Relaxed surfaces of NbZr3Fe8 (P-4m2)

Miller indices refer to the conventional cell with roughly a = 5.0 Å, c = 7.0 Å. A slab's termination, or an adsorbate's site, needn't be the most stable one. Unless it was free, the lattice is the bulk crystal's, which may come from another functional.

A (001) slab (16 Fe, 2 Nb and 6 Zr atoms, net moment 31.3 μB), relaxed in r2SCAN+rVV10 with the first 9 atoms held:
24
Lattice="4.9687 0 0 0 4.9687 0 0 0 28.1629" pbc="T T F"
Fe 1.236 0 11.851
Fe 3.733 0 11.851
Zr 2.484 2.484 12.744
Fe 0 1.236 13.637
Fe 0 3.733 13.637
Zr 2.484 0 14.526
Fe 1.235 2.484 15.392
Fe 3.733 2.484 15.392
Nb 0 0 16.257
Zr 2.484 0 7.629
Fe 1.236 2.484 8.415
Fe 3.733 2.484 8.415
Nb 0 0 9.268
Fe 2.484 1.235 10.107
Fe 2.484 3.734 10.107
Zr 0 2.484 10.967
Fe 2.484 1.24 17.13
Fe 2.484 3.729 17.13
Zr 0 2.484 17.97
Fe 1.24 0 18.882
Fe 3.728 0 18.882
Zr 2.484 2.484 19.83
Fe 0 1.283 20.543
Fe 0 3.686 20.543

A (101) slab (24 Fe, 3 Nb and 9 Zr atoms, net moment 48.1 μB), relaxed in r2SCAN+rVV10 with the first 12 atoms held:
36
Lattice="4.9687 0 0 0 8.6056 0 0 0 25.6772" pbc="T T F"
Fe 1.236 0.728 11.578
Fe 3.733 0.728 11.578
Fe 2.484 2.875 11.583
Fe 1.235 5.009 11.562
Fe 3.733 5.009 11.562
Fe 0 7.163 11.557
Nb 0 2.868 13.091
Zr 2.484 7.171 13.091
Fe 2.484 1.448 13.6
Fe 0 5.721 13.595
Zr 0 0.02 14.12
Zr 2.484 4.281 14.091
Fe 0 1.446 7.565
Fe 1.223 3.613 7.59
Fe 3.745 3.613 7.59
Fe 2.484 5.746 7.613
Fe 1.241 7.847 7.594
Fe 3.728 7.847 7.594
Zr 2.484 1.437 8.908
Nb 0 5.73 8.89
Fe 0 8.6 9.544
Fe 2.484 4.309 9.553
Zr 2.484 7.147 10.049
Zr 0 2.891 10.072
Fe 2.484 0.012 15.63
Fe 1.245 2.152 15.634
Fe 3.724 2.152 15.634
Fe 0 4.307 15.646
Fe 1.235 6.456 15.636
Fe 3.734 6.456 15.636
Nb 0 0.049 17.036
Zr 2.484 4.287 17.142
Fe 2.484 7.205 17.641
Fe 0 2.834 17.671
Zr 2.484 1.323 18.1
Zr 0 5.88 18.094

A (100) slab (24 Fe, 3 Nb and 9 Zr atoms, net moment 45.8 μB), relaxed in r2SCAN+rVV10 with the first 12 atoms held:
36
Lattice="4.9687 0 0 0 7.0263 0 0 0 28.6579" pbc="T T F"
Fe 0 2.621 12.469
Fe 2.484 6.161 12.47
Nb 0 0 13.705
Zr 2.484 1.731 13.705
Fe 1.236 4.406 13.705
Fe 3.733 4.406 13.705
Fe 0 2.621 14.941
Fe 2.484 6.161 14.94
Fe 1.235 0.865 16.189
Fe 3.733 0.865 16.189
Zr 2.484 3.513 16.189
Zr 0 5.295 16.189
Fe 0 2.44 7.603
Fe 2.484 6.213 7.623
Zr 2.484 1.81 8.667
Fe 1.225 4.41 8.722
Fe 3.744 4.41 8.722
Nb 0 7.002 8.82
Fe 0 2.632 9.959
Fe 2.484 6.155 9.964
Fe 1.237 0.871 11.212
Fe 3.731 0.871 11.212
Zr 2.484 3.5 11.22
Zr 0 5.285 11.244
Fe 0 2.632 17.426
Fe 2.484 6.147 17.427
Zr 2.484 1.73 18.648
Fe 1.237 4.405 18.689
Fe 3.731 4.405 18.689
Nb 0 7.015 18.656
Fe 0 2.676 19.935
Fe 2.484 6.103 19.937
Fe 1.231 0.865 20.967
Fe 3.737 0.865 20.967
Zr 0 5.346 21.141
Zr 2.484 3.467 21.151

A (102) slab (32 Fe, 4 Nb and 12 Zr atoms, net moment 62.9 μB), relaxed in r2SCAN+rVV10 with the first 18 atoms held:
48
Lattice="4.9687 0 0 0 12.1705 0 0 0 25.7825" pbc="T T F"
Zr 0 1.029 11.117
Fe 2.484 2.548 11.103
Nb 0 4.056 11.096
Fe 0 8.617 11.081
Fe 1.236 10.657 11.825
Fe 3.733 10.657 11.825
Fe 2.484 0.508 12.545
Zr 2.484 5.056 12.51
Fe 0 6.579 12.522
Zr 2.484 8.113 12.531
Fe 1.235 2.527 13.237
Fe 3.733 2.527 13.237
Fe 0 4.56 13.95
Nb 0 -0.001 13.965
Zr 0 9.142 13.986
Fe 2.484 10.662 13.972
Fe 1.236 6.6 14.694
Fe 3.733 6.6 14.694
Fe 1.208 10.489 7.635
Fe 3.76 10.489 7.635
Fe 0 0.54 8.211
Zr 0 5.013 8.203
Fe 2.484 6.657 8.251
Nb 0 8.058 8.441
Fe 1.202 2.571 9.012
Fe 3.766 2.571 9.012
Zr 2.484 0.076 9.489
Fe 2.484 4.557 9.637
Zr 2.484 9.122 9.682
Fe 0 10.682 9.662
Fe 1.236 6.556 10.374
Fe 3.732 6.556 10.374
Zr 2.484 0.987 15.364
Fe 0 2.518 15.379
Zr 2.484 4.067 15.395
Fe 2.484 8.621 15.43
Fe 1.251 10.652 16.117
Fe 3.718 10.652 16.117
Nb 0 8.168 16.719
Fe 0 0.496 16.845
Zr 0 5.093 16.947
Fe 2.484 6.604 16.871
Fe 1.272 2.523 17.485
Fe 3.697 2.523 17.485
Zr 2.484 9.051 18.15
Fe 2.484 4.523 18.172
Fe 0 10.549 18.188
Zr 2.484 0.032 18.272

A (211) slab (40 Fe, 5 Nb and 15 Zr atoms, net moment 77.7 μB), relaxed in r2SCAN+rVV10 with the first 22 atoms held:
60
Lattice="8.6056 0 0 -2.8679 9.5142 0 0 0 24.8057" pbc="T T F"
Fe 6.465 1.936 10.683
Fe 2.14 1.95 10.675
Fe 1.42 4.326 10.684
Fe 0.728 6.7 10.695
Fe 5.008 6.714 10.686
Fe 0.016 9.079 10.687
Zr 4.303 3.892 10.95
Nb 2.869 8.649 10.95
Fe -0.007 2.606 11.737
Fe -1.426 7.341 11.751
Zr 4.323 1.285 12.546
Zr 2.848 6.067 12.531
Fe 7.156 0.867 12.803
Fe 6.465 3.241 12.813
Fe 2.14 3.254 12.804
Fe 5.752 5.619 12.805
Fe 0.728 7.991 12.802
Fe 5.008 8.005 12.794
Zr 1.434 0.433 13.068
Nb 0 5.19 13.068
Fe 4.311 3.881 13.87
Fe 2.862 8.661 13.856
Fe -0.028 0.141 7.644
Fe -1.383 4.635 7.645
Zr 2.844 3.454 8.263
Zr 1.51 8.244 8.288
Fe 6.462 0.627 8.649
Fe 2.119 0.662 8.59
Fe 5.733 3.03 8.625
Fe 0.704 5.379 8.59
Fe 5.036 5.366 8.613
Fe 4.293 7.836 8.632
Zr -1.462 7.343 8.755
Nb -0.042 2.583 8.894
Fe 4.295 1.286 9.616
Fe 2.863 6.063 9.605
Zr 5.73 9.504 10.443
Zr -1.42 4.77 10.453
Zr -0.007 2.611 14.632
Zr -1.435 7.33 14.605
Fe 2.886 2.181 14.937
Fe 2.16 4.536 14.932
Fe 6.467 4.54 14.911
Fe 1.445 6.926 14.913
Fe 0.748 9.299 14.922
Fe 5.018 9.3 14.914
Nb 5.732 1.728 15.181
Zr 4.291 6.488 15.19
Fe 1.466 0.444 15.997
Fe 0.019 5.188 15.981
Zr 4.351 3.876 16.806
Zr 2.93 8.708 16.829
Fe 3.658 1.104 16.939
Fe 7.892 1.104 16.918
Fe 7.184 3.436 16.918
Fe 2.131 5.852 16.995
Fe 6.543 5.859 16.973
Fe 5.821 8.246 16.969
Nb 0.051 7.807 17.056
Zr 1.412 3.012 17.31

A (103) slab (40 Fe, 5 Nb and 15 Zr atoms, net moment 77.3 μB), relaxed in r2SCAN+rVV10 with the first 22 atoms held:
60
Lattice="4.9687 0 0 0 16.4791 0 0 0 24.8362" pbc="T T F"
Fe 2.484 3.744 10.981
Fe 0 11.984 10.95
Zr 2.484 8.228 11.737
Zr 0 0.011 11.783
Fe 2.484 1.51 12.034
Fe 1.235 5.612 12.013
Fe 3.733 5.612 12.013
Fe 0 9.726 12.015
Fe 1.236 13.863 12.038
Fe 3.733 13.863 12.038
Nb 0 2.996 12.29
Zr 2.484 11.235 12.29
Fe 0 7.489 13.069
Fe 2.484 15.729 13.099
Zr 2.484 3.734 13.856
Zr 0 11.995 13.902
Fe 1.235 1.117 14.132
Fe 3.733 1.117 14.132
Fe 0 5.231 14.133
Fe 1.236 9.369 14.157
Fe 3.733 9.369 14.157
Fe 2.484 13.494 14.153
Zr 2.484 0.712 7.506
Zr 0 9.034 7.528
Fe 0 2.276 7.85
Fe 2.484 10.62 7.836
Fe 1.224 6.437 7.928
Fe 3.745 6.437 7.928
Fe 1.258 14.572 7.858
Fe 3.71 14.572 7.858
Zr 2.484 3.774 8.011
Nb 0 11.96 8.218
Fe 0 0.006 8.814
Fe 2.484 8.293 8.835
Zr 0 4.501 9.681
Zr 2.484 12.732 9.652
Fe 1.249 1.888 9.899
Fe 3.72 1.888 9.899
Fe 2.484 6.013 9.927
Fe 1.236 10.109 9.897
Fe 3.733 10.109 9.897
Fe 0 14.248 9.912
Nb 0 7.52 10.155
Zr 2.484 15.746 10.191
Zr 2.484 6.753 14.399
Nb 0 14.98 14.386
Fe 0 2.982 15.202
Fe 2.484 11.227 15.267
Zr 2.484 15.696 16.001
Zr 0 7.457 16.089
Fe 0 0.725 16.219
Fe 1.27 4.858 16.205
Fe 3.698 4.858 16.205
Fe 1.213 13.11 16.215
Fe 3.755 13.11 16.215
Fe 2.484 8.985 16.289
Nb 0 10.515 16.381
Zr 2.484 2.306 16.573
Fe 0 14.981 17.145
Fe 2.484 6.704 17.215

A (201) slab (40 Fe, 5 Nb and 15 Zr atoms, net moment 77.5 μB), relaxed in r2SCAN+rVV10 with the first 24 atoms held:
60
Lattice="4.9687 0 0 0 14.9051 0 0 0 26.4137" pbc="T T F"
Fe 1.235 6.612 11.004
Fe 3.733 6.612 11.004
Zr 2.484 14.881 11.293
Fe 2.484 4.564 11.605
Fe 2.484 12.021 11.592
Zr 2.484 9.108 11.887
Fe 1.236 2.497 12.185
Fe 3.733 2.497 12.185
Zr 0 10.789 12.481
Fe 0 0.402 12.755
Fe 0 7.851 12.766
Nb 0 4.968 13.058
Fe 1.235 13.236 13.346
Fe 3.733 13.236 13.346
Zr 2.484 6.6 13.635
Fe 2.484 3.741 13.934
Fe 2.484 11.189 13.947
Zr 2.484 0.828 14.229
Fe 1.236 9.122 14.527
Fe 3.733 9.122 14.527
Zr 0 2.508 14.823
Fe 0 7.027 15.097
Fe 0 14.475 15.108
Nb 0 11.592 15.4
Fe 1.192 4.225 7.625
Fe 3.777 4.225 7.625
Zr 0 12.309 7.937
Fe 0 2.052 8.091
Fe 0 9.314 8.129
Nb 0 6.634 8.579
Fe 1.211 14.79 8.733
Fe 3.757 14.79 8.733
Zr 2.484 8.391 8.864
Fe 2.484 5.463 9.21
Fe 2.484 12.805 9.269
Zr 2.484 2.428 9.371
Fe 1.236 10.763 9.839
Fe 3.732 10.763 9.839
Zr 0 4.12 10.175
Fe 0 1.218 10.414
Fe 0 8.689 10.437
Nb 0 13.23 10.754
Fe 1.245 4.944 15.697
Fe 3.724 4.944 15.697
Zr 2.484 13.245 15.947
Fe 2.484 2.897 16.252
Fe 2.484 10.371 16.277
Zr 2.484 7.428 16.575
Fe 1.228 0.84 16.869
Fe 3.741 0.84 16.869
Zr 0 9.178 17.214
Fe 0 6.083 17.437
Fe 0 13.674 17.438
Nb 0 3.156 17.696
Fe 1.247 11.687 17.975
Fe 3.722 11.687 17.975
Zr 2.484 4.852 18.284
Fe 2.484 2.247 18.544
Fe 2.484 9.605 18.515
Zr 2.484 14.274 18.784

A (111) slab (64 Fe, 8 Nb and 24 Zr atoms, net moment 123.4 μB), relaxed in r2SCAN+rVV10 with the first 34 atoms held:
96
Lattice="8.6056 0 0 2.8679 12.829 0 0 0 27.5698" pbc="T T F"
Fe 5.009 5.121 11.819
Fe 9.334 5.132 11.831
Fe 6.465 11.547 11.831
Fe 10.745 11.536 11.819
Zr 1.434 0.641 12.214
Zr 7.171 7.056 12.214
Fe 4.317 0.963 12.608
Fe 7.163 4.161 12.596
Fe 10.054 7.378 12.608
Fe 4.294 10.575 12.596
Zr 7.15 1.273 12.988
Zr 4.281 7.688 12.988
Fe 0.728 3.217 13.395
Fe 5.009 3.208 13.382
Fe 6.465 9.632 13.395
Fe 10.745 9.622 13.382
Nb 2.868 5.131 13.785
Nb 8.605 11.546 13.785
Fe 2.875 2.253 14.188
Fe 5.721 5.45 14.175
Fe 8.612 8.668 14.188
Fe 2.852 11.865 14.175
Zr 8.626 5.782 14.582
Zr 5.757 12.197 14.582
Fe 0.728 1.283 14.974
Fe 5.009 1.273 14.962
Fe 2.14 7.687 14.962
Fe 6.465 7.698 14.974
Zr 7.171 3.207 15.356
Zr 4.302 9.622 15.356
Fe 7.163 0.312 15.739
Fe 4.294 6.727 15.739
Fe 1.448 3.529 15.75
Fe 7.185 9.944 15.75
Nb 8.661 0.427 7.822
Fe 2.821 0.283 8.034
Fe 5.682 3.459 8.015
Fe 8.74 6.796 7.981
Fe 2.896 9.929 8.067
Zr 5.696 0.69 8.322
Zr 2.967 7.045 8.328
Fe 3.603 2.549 8.779
Fe 7.772 2.593 8.779
Fe 4.987 8.974 8.756
Fe 9.423 8.984 8.8
Zr 1.383 4.392 8.985
Zr 7.183 10.836 9.006
Fe 10.049 11.275 9.4
Fe 1.418 1.631 9.489
Fe 4.26 4.765 9.482
Fe 7.201 8.039 9.484
Zr 7.076 5.186 9.743
Zr 4.279 11.532 9.864
Fe 4.999 7.057 10.249
Fe 3.606 0.638 10.268
Fe 7.846 0.666 10.311
Fe 9.36 7.046 10.254
Nb 5.71 2.584 10.681
Nb 2.86 8.954 10.674
Fe 8.581 2.915 11.043
Fe 2.866 6.083 11.035
Fe 5.737 9.301 11.033
Fe 8.602 12.506 11.025
Zr 8.625 9.652 11.443
Zr 2.856 3.223 11.452
Zr 4.278 3.863 16.137
Zr 10.023 10.273 16.109
Fe 2.152 5.775 16.544
Fe 6.444 5.798 16.526
Fe 3.586 12.201 16.539
Fe 7.899 12.18 16.534
Nb 2.886 1.285 16.901
Nb 8.609 7.716 16.883
Fe 5.7 1.571 17.303
Fe 8.613 4.849 17.26
Fe 2.87 7.995 17.313
Fe 5.755 11.257 17.32
Zr 8.618 1.943 17.727
Zr 5.77 8.442 17.811
Fe 6.417 3.857 18.086
Fe 3.573 10.274 18.072
Fe 7.938 10.269 18.095
Fe 2.118 3.867 18.159
Zr 4.412 5.744 18.591
Zr 10.079 12.138 18.562
Fe 4.246 2.837 18.776
Fe 7.215 6.185 18.787
Fe 10.026 9.256 18.783
Fe 4.334 12.535 18.82
Zr 10.016 6.43 19.234
Zr 7.118 12.787 19.251
Fe 2.156 1.905 19.5
Fe 6.423 1.899 19.531
Fe 3.517 8.324 19.591
Fe 7.978 8.303 19.557
Nb 8.152 4.078 19.762

A (210) slab (40 Fe, 5 Nb and 15 Zr atoms, net moment 78.1 μB), relaxed in r2SCAN+rVV10 with the first 24 atoms held:
60
Lattice="7.0263 0 0 0 11.1104 0 0 0 25.5642" pbc="T T F"
Zr 1.731 0 10.839
Fe 2.621 2.775 10.834
Zr 3.513 5.555 10.839
Fe 2.621 8.336 10.845
Fe 0.865 4.438 11.398
Fe 4.406 9.994 11.398
Fe 6.161 0.552 11.944
Zr 5.295 3.333 11.95
Fe 6.161 6.114 11.957
Nb 0 8.888 11.95
Fe 0.865 2.228 12.503
Fe 4.406 7.783 12.503
Zr 3.513 1.111 13.061
Fe 2.621 3.891 13.067
Zr 1.731 6.666 13.061
Fe 2.621 9.441 13.056
Fe 4.406 5.55 13.62
Fe 0.865 11.104 13.62
Fe 6.161 1.67 14.179
Nb 0 4.444 14.172
Fe 6.161 7.219 14.166
Zr 5.295 9.999 14.172
Fe 4.406 3.339 14.725
Fe 0.865 8.895 14.725
Zr 5.197 1.097 7.589
Fe 6.146 9.392 7.658
Fe 6.276 3.721 7.765
Nb 0.13 6.587 7.851
Fe 0.788 0.087 8.141
Fe 4.512 5.589 8.102
Zr 1.89 4.346 8.509
Zr 3.367 9.929 8.518
Fe 2.645 1.6 8.669
Fe 2.616 7.14 8.67
Fe 4.407 3.3 9.163
Fe 0.873 8.889 9.178
Nb 0.029 2.247 9.717
Fe 6.183 5.007 9.723
Zr 5.246 7.826 9.745
Fe 6.135 10.576 9.727
Fe 4.392 1.097 10.287
Fe 0.886 6.663 10.32
Zr 1.738 2.22 15.244
Fe 2.667 4.983 15.292
Zr 3.519 7.77 15.27
Fe 2.603 10.542 15.293
Fe 4.399 1.117 15.866
Fe 0.884 6.667 15.851
Nb 6.96 0.055 16.343
Fe 6.152 2.805 16.376
Fe 6.137 8.397 16.391
Zr 5.378 5.59 16.455
Fe 0.934 4.373 16.854
Fe 4.356 10 16.915
Fe 2.527 0.532 17.438
Zr 3.527 3.233 17.502
Fe 2.681 6.106 17.452
Zr 1.681 8.871 17.495
Fe 0.873 2.16 17.911
Fe 4.302 7.817 17.942

A (113) slab (48 Fe, 6 Nb and 18 Zr atoms, net moment 92.3 μB), relaxed in r2SCAN+rVV10 with the first 26 atoms held:
72
Lattice="7.0268 0 0 3.5134 12.6675 0 0 0 26.7152" pbc="T T F"
Fe 0.883 1.229 11.42
Fe 2.639 7.547 11.398
Zr 7.027 8.769 11.655
Fe 4.397 3.642 11.891
Fe 9.666 9.992 11.913
Zr 5.27 11.22 12.164
Fe 7.901 6.078 12.377
Fe 9.657 12.427 12.4
Nb 3.513 0.974 12.63
Fe 6.144 2.189 12.86
Fe 4.387 8.537 12.883
Zr 1.757 3.396 13.096
Fe 6.153 4.623 13.346
Fe 7.91 10.973 13.369
Zr 3.513 5.846 13.604
Fe 0.883 0.719 13.84
Fe 6.153 7.068 13.862
Zr 8.784 8.296 14.113
Fe 4.387 3.155 14.325
Fe 6.144 9.503 14.349
Nb 3.513 10.718 14.579
Fe 7.901 5.614 14.832
Fe 6.144 11.933 14.809
Zr 5.27 0.472 15.045
Fe 2.639 1.7 15.295
Fe 4.397 8.05 15.318
Fe 6.08 0.805 7.662
Zr 3.368 1.771 7.855
Fe 4.325 9.303 8.067
Fe 6.117 3.182 8.162
Zr 1.715 4.465 8.272
Fe 7.932 11.985 8.546
Fe 6.088 5.567 8.623
Nb 3.584 6.866 8.901
Fe 0.855 1.783 9.017
Fe 6.142 8.014 9.041
Zr 8.726 9.252 9.127
Fe 4.301 4.141 9.421
Fe 6.151 10.457 9.477
Zr 3.603 11.718 9.588
Fe 7.933 6.572 9.87
Fe 2.628 0.257 9.979
Zr 5.262 1.489 10.243
Fe 4.388 9.012 10.444
Fe 2.608 2.698 10.454
Nb 7.045 3.909 10.7
Fe 2.608 5.108 10.911
Fe 7.919 11.453 10.915
Zr 5.302 6.289 11.195
Zr 7.055 2.918 15.547
Fe 2.635 4.136 15.802
Fe 7.891 10.474 15.806
Zr 5.317 5.375 15.991
Fe 0.888 0.23 16.293
Fe 2.618 6.567 16.259
Nb 7.043 7.792 16.558
Fe 4.384 2.676 16.757
Fe 2.647 8.989 16.758
Zr 5.179 10.186 17.077
Fe 9.655 11.437 17.221
Fe 7.955 5.137 17.353
Zr 7.072 12.647 17.57
Fe 6.128 1.241 17.726
Fe 4.379 7.493 17.661
Zr 1.706 2.446 18.063
Fe 7.846 9.776 18.052
Fe 6.142 3.691 18.152
Nb 3.569 4.83 18.255
Fe 6.213 6.154 18.51
Fe 4.384 12.456 18.627
Zr 8.976 7.29 18.865
Fe 4.331 2.394 19.135
